Relaxed structures from a DFT study of an adlayer of N(CH3)2 on Si-terminated TiSi(210) (axes b < c < a)

They can include metastable forms and reference structures, such as a clean host or a free molecule. Learned potentials proposed many of the starting structures, and made any amorphous part.

A slab (C12H36N6Si32Ti32), relaxed in rev-vdW-DF2 with the first 36 atoms held:
118
Lattice="10.9641 0 0 -4.5495 8.8918 0 0 0 25" pbc="T T F"
Si -0.157 1.901 6
Si 4.657 3.206 6
Si -2.432 6.347 6
Si 2.382 7.652 6
Ti 2.087 3.151 6.142
Ti 6.984 4.295 6.142
Ti -0.188 7.597 6.142
Ti 4.709 8.741 6.142
Ti 1.447 0.019 6.636
Ti 6.344 1.162 6.636
Ti -0.828 4.465 6.636
Ti 4.069 5.608 6.636
Si 3.774 1.107 6.778
Si 8.588 2.413 6.778
Si 1.499 5.553 6.778
Si 6.313 6.859 6.778
Si 8.401 0.67 8.426
Si 2.251 1.975 8.426
Si 6.126 5.116 8.426
Si -0.024 6.421 8.426
Ti -0.319 1.92 8.568
Ti 4.578 3.064 8.568
Ti -2.594 6.366 8.568
Ti 2.303 7.51 8.568
Ti 7.73 3.234 9.062
Ti 1.663 4.377 9.062
Ti 5.455 7.68 9.062
Ti -0.612 8.823 9.062
Si 6.182 1.181 9.204
Si -0.907 4.322 9.204
Si 3.907 5.627 9.204
Si -3.182 8.768 9.204
Si -0.155 0.744 10.852
Si 3.72 3.885 10.852
Si -2.43 5.19 10.852
Si 1.445 8.331 10.852
Ti 8.248 0.678 11.039
Ti 2.171 1.839 10.99
Ti 5.974 5.124 11.039
Ti -0.104 6.285 10.99
Ti 5.317 2.021 11.526
Ti -0.724 3.146 11.502
Ti 3.042 6.467 11.526
Ti -2.998 7.592 11.502
Si 1.513 4.402 11.649
Si -0.762 8.848 11.649
Si 7.647 3.095 11.706
Si 5.372 7.541 11.706
Ti -0.152 0.612 13.325
Si 1.4 2.653 13.341
Ti 3.598 3.994 13.318
Ti -2.427 5.058 13.325
Si -0.875 7.098 13.341
Ti 1.324 8.44 13.318
Si 6.226 3.958 13.502
Si 3.951 8.405 13.502
Ti 3.011 0.78 14.012
Ti 0.736 5.226 14.013
Ti 7.913 1.913 14.143
Ti 5.639 6.358 14.143
Si 5.289 1.863 14.215
Si -0.823 3.096 14.175
Si 3.014 6.309 14.215
Si -3.098 7.542 14.174
H 2.919 3.835 15.174
H 0.645 8.28 15.174
N 4.063 2.048 15.657
N -0.116 3.958 15.696
N 1.79 6.494 15.658
N -2.391 8.404 15.695
H 0.422 0.689 15.831
C 3.744 3.457 15.85
H 4.615 4.129 15.83
H -1.854 5.133 15.832
H 2.34 8.574 15.833
C 1.47 7.902 15.85
N 8 1.669 16.133
H 1.443 2.583 16.067
N 5.726 6.114 16.133
H -0.833 7.028 16.067
H 9.551 0.259 16.223
H 7.275 4.702 16.223
C 1.039 0.045 16.471
C -1.235 4.491 16.473
H 6.288 2.772 16.618
C 0.645 3.098 16.608
H 4.016 7.221 16.618
C -1.632 7.543 16.608
H 3.264 3.575 16.827
H 0.987 8.019 16.827
C 8.899 0.83 16.884
H -1.857 3.671 16.858
C 6.623 5.274 16.884
H -4.134 8.117 16.855
H 4.689 0.553 17.047
C 4.15 1.493 17.021
H -0.023 2.35 17.049
H 2.418 5.001 17.048
C 1.878 5.94 17.022
H -2.301 6.794 17.047
C 7.079 2.203 17.103
C 4.806 6.651 17.103
H 1.392 0.646 17.326
H -0.881 5.093 17.326
H 3.134 1.341 17.413
H 1.069 3.671 17.445
H 0.862 5.787 17.415
H -1.209 8.115 17.446
H 8.316 0.121 17.507
H 6.039 4.564 17.505
H 9.505 1.408 17.616
H 7.23 5.85 17.617
H 6.636 1.383 17.703
H 4.657 2.19 17.704
H 4.362 5.831 17.703
H 2.384 6.638 17.704
H 7.585 2.865 17.842
H 5.314 7.312 17.841

A slab (C12H36N6Si32Ti32), relaxed in rev-vdW-DF2 with the first 36 atoms held:
118
Lattice="10.9641 0 0 -4.5495 8.8918 0 0 0 25" pbc="T T F"
Si -0.157 1.901 6
Si 4.657 3.206 6
Si -2.432 6.347 6
Si 2.382 7.652 6
Ti 2.087 3.151 6.142
Ti 6.984 4.295 6.142
Ti -0.188 7.597 6.142
Ti 4.709 8.741 6.142
Ti 1.447 0.019 6.636
Ti 6.344 1.162 6.636
Ti -0.828 4.465 6.636
Ti 4.069 5.608 6.636
Si 3.774 1.107 6.778
Si 8.588 2.413 6.778
Si 1.499 5.553 6.778
Si 6.313 6.859 6.778
Si 8.401 0.67 8.426
Si 2.251 1.975 8.426
Si 6.126 5.116 8.426
Si -0.024 6.421 8.426
Ti -0.319 1.92 8.568
Ti 4.578 3.064 8.568
Ti -2.594 6.366 8.568
Ti 2.303 7.51 8.568
Ti 7.73 3.234 9.062
Ti 1.663 4.377 9.062
Ti 5.455 7.68 9.062
Ti -0.612 8.823 9.062
Si 6.182 1.181 9.204
Si -0.907 4.322 9.204
Si 3.907 5.627 9.204
Si -3.182 8.768 9.204
Si -0.155 0.744 10.852
Si 3.72 3.885 10.852
Si -2.43 5.19 10.852
Si 1.445 8.331 10.852
Ti 8.248 0.682 11.028
Ti 2.162 1.847 11.006
Ti 5.973 5.112 11.04
Ti -0.113 6.293 10.993
Ti 3.072 6.482 11.42
Ti 5.31 2.017 11.539
Ti -0.723 3.155 11.496
Ti -2.994 7.591 11.505
Si 7.636 3.092 11.714
Si 1.514 4.429 11.685
Si 5.394 7.542 11.677
Si -0.767 8.848 11.669
Ti -0.165 0.607 13.323
Ti 3.597 3.95 13.302
Ti -2.465 5.045 13.348
Si 1.371 2.664 13.355
Si -0.916 7.093 13.362
Ti 1.311 8.4 13.387
Si 3.952 8.391 13.435
Si 6.2 3.939 13.535
Si 3 6.291 13.919
Ti 2.946 0.761 14.041
Si -0.872 3.056 14.128
Si 5.223 1.862 14.25
Ti 7.855 1.861 14.151
Ti 0.716 5.311 14.24
Ti 5.546 6.331 14.153
Si -3.162 7.515 14.182
H 2.828 3.857 15.123
H 2.231 8.14 15.323
H 0.428 8.348 15.355
H -1.94 5.261 15.609
N 3.96 2.076 15.671
N -0.287 3.937 15.674
N -2.543 8.42 15.71
H 0.232 0.688 15.756
C 3.604 3.485 15.851
H 4.474 4.155 15.887
C 1.294 7.829 15.865
N 1.103 6.421 15.985
N 7.893 1.617 16.13
H 1.222 2.583 16.23
N 5.453 6.129 16.154
H -0.943 7.114 16.208
H 4.676 8.879 16.164
C -1.483 4.513 16.288
C 0.842 0.058 16.424
H 8.757 3.721 16.501
H 7.285 5.152 16.467
H 3.497 6.858 16.453
H 6.357 2.963 16.624
C 0.341 3.063 16.666
C -1.789 7.616 16.685
C 8.653 0.622 16.845
H 3.037 3.615 16.786
H 6.618 8.133 16.795
H 1.403 8.342 16.833
C 4.057 1.546 17.046
H -0.371 2.29 16.98
C 6.435 5.53 17.03
C 4.331 6.438 17.014
H 4.567 0.588 17.082
C 7.069 2.288 17.107
H -2.446 6.86 17.129
H -1.238 5.042 17.219
H 1.163 0.676 17.279
C 1.215 6.026 17.384
H 3.419 8.873 17.433
H 3.039 1.431 17.453
H 1.732 5.067 17.5
H 3.979 5.527 17.54
H -1.428 8.239 17.515
H 9.339 1.072 17.597
H 0.63 3.619 17.569
H 5.984 4.69 17.597
H 6.521 1.549 17.721
H 4.588 2.251 17.703
H 7.672 2.88 17.832
H 6.783 6.244 17.808
H 4.626 7.146 17.818
H 0.237 5.949 17.902
H 1.805 6.761 17.959

A slab (C12H36N6Si32Ti32), relaxed in rev-vdW-DF2 with the first 36 atoms held:
118
Lattice="10.9641 0 0 -4.5495 8.8918 0 0 0 25" pbc="T T F"
Si -0.157 1.901 6
Si 4.657 3.206 6
Si -2.432 6.347 6
Si 2.382 7.652 6
Ti 2.087 3.151 6.142
Ti 6.984 4.295 6.142
Ti -0.188 7.597 6.142
Ti 4.709 8.741 6.142
Ti 1.447 0.019 6.636
Ti 6.344 1.162 6.636
Ti -0.828 4.465 6.636
Ti 4.069 5.608 6.636
Si 3.774 1.107 6.778
Si 8.588 2.413 6.778
Si 1.499 5.553 6.778
Si 6.313 6.859 6.778
Si 8.401 0.67 8.426
Si 2.251 1.975 8.426
Si 6.126 5.116 8.426
Si -0.024 6.421 8.426
Ti -0.319 1.92 8.568
Ti 4.578 3.064 8.568
Ti -2.594 6.366 8.568
Ti 2.303 7.51 8.568
Ti 7.73 3.234 9.062
Ti 1.663 4.377 9.062
Ti 5.455 7.68 9.062
Ti -0.612 8.823 9.062
Si 6.182 1.181 9.204
Si -0.907 4.322 9.204
Si 3.907 5.627 9.204
Si -3.182 8.768 9.204
Si -0.155 0.744 10.852
Si 3.72 3.885 10.852
Si -2.43 5.19 10.852
Si 1.445 8.331 10.852
Ti 8.246 0.674 11.011
Ti 2.17 1.847 11.008
Ti 5.965 5.128 11.014
Ti -0.116 6.296 11.018
Ti 3.055 6.472 11.443
Ti 5.353 2.019 11.489
Ti -0.725 3.137 11.5
Ti -3 7.604 11.506
Si 7.662 3.1 11.648
Si 1.509 4.395 11.712
Si 5.367 7.546 11.675
Si -0.766 8.862 11.718
Ti -0.198 0.6 13.306
Ti 1.329 8.321 13.309
Si 1.351 2.653 13.409
Ti 3.594 3.937 13.404
Si 6.184 3.981 13.372
Ti -2.457 5.055 13.352
Si -0.905 7.114 13.442
Si 3.905 8.425 13.452
Ti 7.848 1.976 13.997
Si 2.9 6.351 13.991
Si 5.261 1.812 14.105
Ti 0.664 5.213 14.143
Ti 5.488 6.336 14.135
Si -3.193 7.454 14.112
Si -0.856 3.064 14.163
Ti 2.94 0.849 14.269
H 4.328 3.668 15.308
H 2.532 3.951 15.288
H 10.718 0.023 15.466
H 7.92 4.63 15.532
N 6.331 1.797 15.64
N -2.749 8.437 15.611
H 1.919 8.563 15.585
N 9.072 2.851 15.691
C 3.36 3.428 15.839
N 3.117 2.029 16.034
C 0.63 0.248 16.122
H 0.803 1.325 16.166
H 6.083 3.813 16.232
C 8.71 4.188 16.185
H -1.388 4.861 16.2
N 0.71 5.146 16.16
N 5.351 6.419 16.151
C 6.272 0.491 16.301
H -1.64 6.784 16.288
H 3.299 6.933 16.27
H 9.182 0.85 16.353
H 0.754 7.224 16.39
H 0.804 3.074 16.525
C -1.865 7.81 16.598
C 6.107 2.813 16.675
H 7.359 6.06 16.696
H -0.907 8.335 16.667
H 5.293 0.338 16.779
C 9.245 1.864 16.764
H 3.463 4.015 16.766
C 4.169 6.773 16.914
C 0.785 6.324 16.998
H 7.047 0.403 17.08
C 0.727 4.021 17.067
C 6.376 6.175 17.147
H -4.231 8.77 17.112
H 5.162 2.625 17.197
H 8.274 4.139 17.191
H -0.774 1.974 17.313
H 6.891 2.774 17.441
C 2.999 1.718 17.464
H 8.442 1.971 17.505
H 4.338 7.699 17.512
H 1.709 6.326 17.61
H -2.321 7.804 17.6
H 2.02 1.296 17.747
H -0.176 4.005 17.714
H 3.912 5.979 17.651
H -0.057 6.355 17.725
H 3.756 1 17.821
H 1.584 4.092 17.765
H 6.149 5.272 17.755
H 6.431 7.006 17.883
H 3.129 2.626 18.076

A slab (C12H36N6Si32Ti32), relaxed in rev-vdW-DF2 with the first 36 atoms held:
118
Lattice="10.9641 0 0 -4.5495 8.8918 0 0 0 25" pbc="T T F"
Si -0.157 1.901 6
Si 4.657 3.206 6
Si -2.432 6.347 6
Si 2.382 7.652 6
Ti 2.087 3.151 6.142
Ti 6.984 4.295 6.142
Ti -0.188 7.597 6.142
Ti 4.709 8.741 6.142
Ti 1.447 0.019 6.636
Ti 6.344 1.162 6.636
Ti -0.828 4.465 6.636
Ti 4.069 5.608 6.636
Si 3.774 1.107 6.778
Si 8.588 2.413 6.778
Si 1.499 5.553 6.778
Si 6.313 6.859 6.778
Si 8.401 0.67 8.426
Si 2.251 1.975 8.426
Si 6.126 5.116 8.426
Si -0.024 6.421 8.426
Ti -0.319 1.92 8.568
Ti 4.578 3.064 8.568
Ti -2.594 6.366 8.568
Ti 2.303 7.51 8.568
Ti 7.73 3.234 9.062
Ti 1.663 4.377 9.062
Ti 5.455 7.68 9.062
Ti -0.612 8.823 9.062
Si 6.182 1.181 9.204
Si -0.907 4.322 9.204
Si 3.907 5.627 9.204
Si -3.182 8.768 9.204
Si -0.155 0.744 10.852
Si 3.72 3.885 10.852
Si -2.43 5.19 10.852
Si 1.445 8.331 10.852
Ti 8.241 0.691 10.989
Ti 2.169 1.849 11.037
Ti 5.966 5.135 10.992
Ti -0.107 6.288 11.036
Ti 5.337 2.014 11.513
Ti -0.736 3.123 11.511
Ti 3.067 6.468 11.502
Ti -3.008 7.569 11.507
Si 5.378 7.555 11.644
Si 7.654 3.105 11.652
Si 1.502 4.41 11.745
Si -0.769 8.837 11.713
Ti -0.178 0.618 13.303
Ti 3.622 3.944 13.327
Ti -2.432 5.05 13.312
Ti 1.341 8.402 13.339
Si 3.885 8.477 13.343
Si 6.171 4.043 13.351
Si 1.394 2.685 13.491
Si -0.875 7.134 13.489
Ti 7.881 2.012 14.017
Ti 5.602 6.476 13.998
Si -3.143 7.702 14.128
Ti 3.039 0.818 14.154
Si 5.267 1.974 14.218
Si -0.864 3.232 14.183
Si 2.99 6.346 14.202
Ti 0.699 5.282 14.365
H 10.229 0.211 15.198
H 7.946 4.717 15.213
N 7.246 6.722 15.605
N 6.383 2.094 15.725
N 9.549 2.225 15.653
H 2.038 3.884 15.7
N 4.103 6.583 15.717
C 10.388 1.067 15.913
C -2.831 5.606 15.883
H -1.765 5.859 15.878
H 6.055 0.033 16.047
H 0.494 1.314 15.989
H 6.176 4.168 15.971
H 3.652 8.619 15.952
H 4.11 4.508 16.072
H -0.725 7.516 16.079
N 3.189 0.619 16.158
N 0.53 5.229 16.352
C 3.639 7.698 16.537
C 6.245 0.951 16.619
C 6.184 3.263 16.578
C 1.384 4.081 16.574
C 4.177 5.449 16.631
H 3.093 2.623 16.754
H 0.822 3.157 16.759
C -0.989 8.283 16.814
H 10.076 0.613 16.86
H -1.958 3.86 16.907
H 7.88 5.192 16.866
C 6.943 7.435 16.867
H 2.608 7.487 16.869
H -3.554 8.424 16.895
C 9.317 2.825 16.979
H 5.871 7.539 16.994
H 5.221 3.176 17.104
H 7.145 0.827 17.24
C 2.978 1.623 17.174
H 5.123 5.471 17.197
H 5.407 1.116 17.305
H 6.96 3.339 17.352
H 2.043 4.236 17.444
H 3.358 5.495 17.365
H 8.563 2.238 17.526
H 4.241 7.831 17.455
H -1.786 7.907 17.478
H -0.116 8.417 17.478
H 1.973 1.55 17.645
H -0.73 2.799 17.587
H -0.88 6.183 17.647
C 0.076 5.657 17.665
H 7.323 6.861 17.726
H 3.7 1.519 18.012
H 0.822 6.32 18.152
H -0.052 4.788 18.337

A slab (C14H42N7Si32Ti32), relaxed in rev-vdW-DF2 with the first 36 atoms held:
127
Lattice="10.9641 0 0 -4.5495 8.8918 0 0 0 25" pbc="T T F"
Si -0.157 1.901 6
Si 4.657 3.206 6
Si -2.432 6.347 6
Si 2.382 7.652 6
Ti 2.087 3.151 6.142
Ti 6.984 4.295 6.142
Ti -0.188 7.597 6.142
Ti 4.709 8.741 6.142
Ti 1.447 0.019 6.636
Ti 6.344 1.162 6.636
Ti -0.828 4.465 6.636
Ti 4.069 5.608 6.636
Si 3.774 1.107 6.778
Si 8.588 2.413 6.778
Si 1.499 5.553 6.778
Si 6.313 6.859 6.778
Si 8.401 0.67 8.426
Si 2.251 1.975 8.426
Si 6.126 5.116 8.426
Si -0.024 6.421 8.426
Ti -0.319 1.92 8.568
Ti 4.578 3.064 8.568
Ti -2.594 6.366 8.568
Ti 2.303 7.51 8.568
Ti 7.73 3.234 9.062
Ti 1.663 4.377 9.062
Ti 5.455 7.68 9.062
Ti -0.612 8.823 9.062
Si 6.182 1.181 9.204
Si -0.907 4.322 9.204
Si 3.907 5.627 9.204
Si -3.182 8.768 9.204
Si -0.155 0.744 10.852
Si 3.72 3.885 10.852
Si -2.43 5.19 10.852
Si 1.445 8.331 10.852
Ti 8.252 0.664 11.038
Ti 2.181 1.825 10.966
Ti 5.963 5.127 11.024
Ti -0.099 6.283 10.98
Ti -0.74 3.153 11.477
Ti 3.049 6.465 11.477
Ti -3.006 7.601 11.496
Ti 5.319 2.022 11.621
Si 1.526 4.405 11.611
Si -0.762 8.833 11.64
Si 7.639 3.099 11.667
Si 5.38 7.518 11.738
Ti -0.17 0.59 13.291
Si 1.415 2.683 13.272
Si -0.935 7.113 13.339
Ti 1.349 8.277 13.332
Si 6.152 4.024 13.398
Ti 3.568 4.139 13.405
Ti -2.473 5.067 13.357
Si 3.899 8.293 13.483
Ti 0.741 5.239 13.878
Ti 2.974 0.72 13.958
Ti 7.949 1.962 13.987
Si -0.769 3.049 14.07
Si -3.184 7.537 14.204
Si 5.285 1.798 14.281
Ti 5.576 6.363 14.481
Si 2.819 6.481 14.983
H -1.578 5.036 15.231
H 0.109 0.804 15.409
H 2.539 3.485 15.379
H 1.626 1.735 15.546
N 3.897 1.841 15.582
N 6.545 2.048 15.637
N 9.226 2.979 15.642
H 4.247 3.959 15.596
H 8.047 0.534 15.697
H 7.712 4.513 15.663
H 5.254 8.171 15.661
N -2.661 8.509 15.729
N 0.491 5.184 15.827
H -1.022 6.624 15.823
C 1.113 0.83 15.906
C 3.486 3.2 15.884
C -2.19 4.351 15.867
H 1.863 8.844 15.892
H 6.087 4.018 16.13
H 0.562 7.275 16.053
C 7.06 0.802 16.159
C -0.07 6.413 16.316
H 4.245 0.007 16.495
N 5.939 6.34 16.459
H 9.575 1.155 16.643
C 6.328 3.078 16.638
H 0.896 3.269 16.563
C 5.412 7.675 16.655
C 4.068 1.04 16.791
C 9.47 2.212 16.874
C 0.76 4.292 16.916
H -1.956 4.698 16.884
N 2.723 6.579 16.945
H -2.633 6.745 16.872
H 0.893 1.011 16.971
H 3.318 3.332 16.958
C -2.466 7.807 17.01
H 7.215 0.849 17.244
H 4.187 5.097 17.151
H 4.435 7.712 17.152
H 6.113 8.315 17.205
H 5.497 2.861 17.319
H 7.203 3.235 17.271
H 3.162 1.097 17.412
H 4.904 1.346 17.434
H -0.606 2.531 17.425
H -0.231 6.375 17.405
H 1.658 4.59 17.462
H -1.485 7.945 17.468
H 8.627 2.305 17.57
H 7.431 5.363 17.648
H 1.318 8.103 17.578
H -0.061 4.31 17.657
C 6.423 5.782 17.723
C 3.541 5.713 17.762
H -3.193 8.169 17.75
C 2.052 7.395 17.952
H 5.792 4.974 18.122
H 2.942 5.065 18.442
H 4.171 6.304 18.457
H 6.454 6.558 18.505
H 2.799 7.967 18.555
H 1.523 6.744 18.683

A slab (C14H42N7Si32Ti32), relaxed in rev-vdW-DF2 with the first 36 atoms held:
127
Lattice="10.9641 0 0 -4.5495 8.8918 0 0 0 25" pbc="T T F"
Si -0.157 1.901 6
Si 4.657 3.206 6
Si -2.432 6.347 6
Si 2.382 7.652 6
Ti 2.087 3.151 6.142
Ti 6.984 4.295 6.142
Ti -0.188 7.597 6.142
Ti 4.709 8.741 6.142
Ti 1.447 0.019 6.636
Ti 6.344 1.162 6.636
Ti -0.828 4.465 6.636
Ti 4.069 5.608 6.636
Si 3.774 1.107 6.778
Si 8.588 2.413 6.778
Si 1.499 5.553 6.778
Si 6.313 6.859 6.778
Si 8.401 0.67 8.426
Si 2.251 1.975 8.426
Si 6.126 5.116 8.426
Si -0.024 6.421 8.426
Ti -0.319 1.92 8.568
Ti 4.578 3.064 8.568
Ti -2.594 6.366 8.568
Ti 2.303 7.51 8.568
Ti 7.73 3.234 9.062
Ti 1.663 4.377 9.062
Ti 5.455 7.68 9.062
Ti -0.612 8.823 9.062
Si 6.182 1.181 9.204
Si -0.907 4.322 9.204
Si 3.907 5.627 9.204
Si -3.182 8.768 9.204
Si -0.155 0.744 10.852
Si 3.72 3.885 10.852
Si -2.43 5.19 10.852
Si 1.445 8.331 10.852
Ti 8.252 0.656 11.045
Ti 2.171 1.835 11.002
Ti 5.976 5.122 11.024
Ti -0.104 6.289 10.986
Ti 5.344 2.026 11.526
Ti -0.712 3.158 11.473
Ti 3.052 6.455 11.496
Ti -2.981 7.613 11.461
Si 1.508 4.4 11.642
Si 3.799 0 11.676
Si 7.67 3.07 11.701
Si 5.389 7.517 11.72
Ti -0.188 0.593 13.349
Si 1.367 2.645 13.326
Ti 3.598 3.974 13.297
Ti -2.482 5.043 13.333
Si -0.92 7.107 13.302
Si 6.196 3.915 13.38
Si 3.916 8.355 13.446
Ti 1.29 8.507 13.375
Ti 0.677 5.174 13.997
Ti 2.996 0.706 14.054
Si -0.97 3.018 14.078
Si -3.18 7.487 14.052
Ti 7.683 1.764 14.227
Si 2.931 6.31 14.19
Ti 5.572 6.279 14.31
H 4.699 3.413 14.864
H 2.905 3.743 15.263
H 0.489 1.254 15.355
H -0.089 6.4 15.38
H -2.047 5.408 15.475
C 3.854 3.246 15.583
N -0.416 4.024 15.579
N -2.773 8.482 15.586
Si 5.362 0.96 15.674
N 3.697 1.837 15.833
N 1.986 5.929 15.77
H 6.057 8.612 15.8
C 0.56 0.314 15.949
H 2.482 8.193 16.026
N 8.143 1.07 16.081
H 6.442 4.083 16.052
C -1.642 4.6 16.129
C 0.745 6.552 16.119
H 0.786 7.654 16.139
H 4.189 7.945 16.094
H 1.442 3.328 16.187
H 8.536 3.856 16.265
N 5.874 6.114 16.375
H 9.901 2.057 16.47
H 4.195 3.765 16.48
C 3.381 8.603 16.482
C 0.493 3.604 16.642
H -1.268 7.414 16.583
H 3.836 5.67 16.711
H -2.906 6.72 16.746
C -2.325 7.646 16.705
C 6.281 4.806 16.862
H 0.588 0.629 17
C 9.051 1.684 17.024
C 2.78 5.681 16.987
H -1.449 5.08 17.102
H 0.386 6.178 17.085
C 3.12 1.694 17.188
H 2.064 1.962 17.192
H 0.144 2.766 17.26
H 0.657 4.424 17.348
N 5.597 0.747 17.476
H 6.621 2.576 17.532
H 2.521 4.743 17.501
H 7.206 4.875 17.474
H 5.529 7.924 17.491
H 3.217 0.683 17.558
H 8.616 2.525 17.588
H 5.523 4.401 17.565
C 5.729 6.865 17.625
H 3.328 8.491 17.579
H 2.619 6.504 17.699
H -2.469 8.161 17.667
H 9.414 0.971 17.785
H 3.64 2.363 17.894
H -0.027 7.885 18.045
C 6.213 1.827 18.21
H 6.644 6.775 18.244
H 4.914 6.447 18.251
C 0.633 8.654 18.448
H 7.039 1.457 18.855
H 5.489 2.327 18.896
H 1.506 8.142 18.916
H 4.63 0.249 19.283

A slab (C14H42N7Si32Ti32), relaxed in rev-vdW-DF2 with the first 36 atoms held:
127
Lattice="10.9641 0 0 -4.5495 8.8918 0 0 0 25" pbc="T T F"
Si -0.157 1.901 6
Si 4.657 3.206 6
Si -2.432 6.347 6
Si 2.382 7.652 6
Ti 2.087 3.151 6.142
Ti 6.984 4.295 6.142
Ti -0.188 7.597 6.142
Ti 4.709 8.741 6.142
Ti 1.447 0.019 6.636
Ti 6.344 1.162 6.636
Ti -0.828 4.465 6.636
Ti 4.069 5.608 6.636
Si 3.774 1.107 6.778
Si 8.588 2.413 6.778
Si 1.499 5.553 6.778
Si 6.313 6.859 6.778
Si 8.401 0.67 8.426
Si 2.251 1.975 8.426
Si 6.126 5.116 8.426
Si -0.024 6.421 8.426
Ti -0.319 1.92 8.568
Ti 4.578 3.064 8.568
Ti -2.594 6.366 8.568
Ti 2.303 7.51 8.568
Ti 7.73 3.234 9.062
Ti 1.663 4.377 9.062
Ti 5.455 7.68 9.062
Ti -0.612 8.823 9.062
Si 6.182 1.181 9.204
Si -0.907 4.322 9.204
Si 3.907 5.627 9.204
Si -3.182 8.768 9.204
Si -0.155 0.744 10.852
Si 3.72 3.885 10.852
Si -2.43 5.19 10.852
Si 1.445 8.331 10.852
Ti 8.252 0.655 11.041
Ti 2.171 1.834 11
Ti 5.976 5.118 11.031
Ti -0.102 6.289 10.986
Ti 5.345 2.025 11.523
Ti -0.706 3.159 11.46
Ti 3.053 6.457 11.5
Ti -2.981 7.612 11.455
Si 1.512 4.4 11.636
Si 3.798 0.001 11.677
Si 7.675 3.061 11.712
Si 5.388 7.516 11.724
Ti -0.192 0.588 13.348
Si 1.364 2.642 13.32
Ti 3.596 3.973 13.298
Ti -2.487 5.04 13.33
Si -0.923 7.109 13.296
Si 6.201 3.892 13.391
Ti 1.285 8.521 13.396
Si 3.907 8.369 13.45
Si -0.985 3.003 14.03
Ti 0.676 5.177 13.977
Si -3.185 7.468 14.036
Ti 2.974 0.698 14.052
Si 2.922 6.315 14.203
Ti 5.561 6.262 14.31
Ti 7.724 1.767 14.355
H 4.69 3.333 14.841
H 0.382 1.205 15.317
H 2.909 3.728 15.267
H -2.093 5.427 15.41
H -0.077 6.446 15.357
N -0.459 4.035 15.5
C 3.853 3.216 15.578
N -2.81 8.478 15.568
H 6.011 8.518 15.732
Si 5.307 0.9 15.75
N 1.972 5.899 15.773
C 0.482 0.256 15.898
N 3.663 1.815 15.859
C -1.695 4.592 16.04
H 2.541 8.293 15.989
H 1.361 3.275 16.146
H 8.481 3.84 16.141
H 6.408 4.083 16.057
C 0.728 6.505 16.137
H 4.243 8.039 16.064
N 8.189 1.182 16.272
H 0.804 7.598 16.261
N 5.86 6.123 16.376
H 4.222 3.743 16.459
C 3.438 8.66 16.501
C 0.372 3.472 16.558
H -1.259 7.501 16.589
H 3.8 5.585 16.747
C -2.326 7.687 16.707
H -2.868 6.737 16.774
C 6.267 4.816 16.863
H 0.468 0.566 16.95
H -0.034 2.547 16.968
H -1.521 5.055 17.026
C 2.739 5.631 17.001
H 1.91 1.738 17.073
H 0.335 6.047 17.055
C 2.992 1.705 17.172
H 0.469 4.176 17.399
C 8.786 1.698 17.494
H 2.426 4.706 17.509
H 7.202 4.878 17.46
H 5.507 7.927 17.507
N 5.526 0.697 17.562
H 9.818 1.331 17.645
H 8.809 2.789 17.552
H 5.514 4.426 17.579
C 5.716 6.869 17.63
H 3.349 8.429 17.575
H 3.27 0.789 17.682
H 6.39 2.61 17.674
H 2.596 6.465 17.706
H -2.489 8.222 17.653
H 3.288 2.548 17.816
H 0.1 7.715 18.113
H 6.634 6.777 18.245
C 5.862 1.896 18.307
H 4.905 6.441 18.256
H 8.234 1.334 18.375
C 0.617 8.576 18.537
H 4.973 2.396 18.753
H 1.51 8.2 19.085
H 6.518 1.651 19.163
H 4.488 0.108 19.311
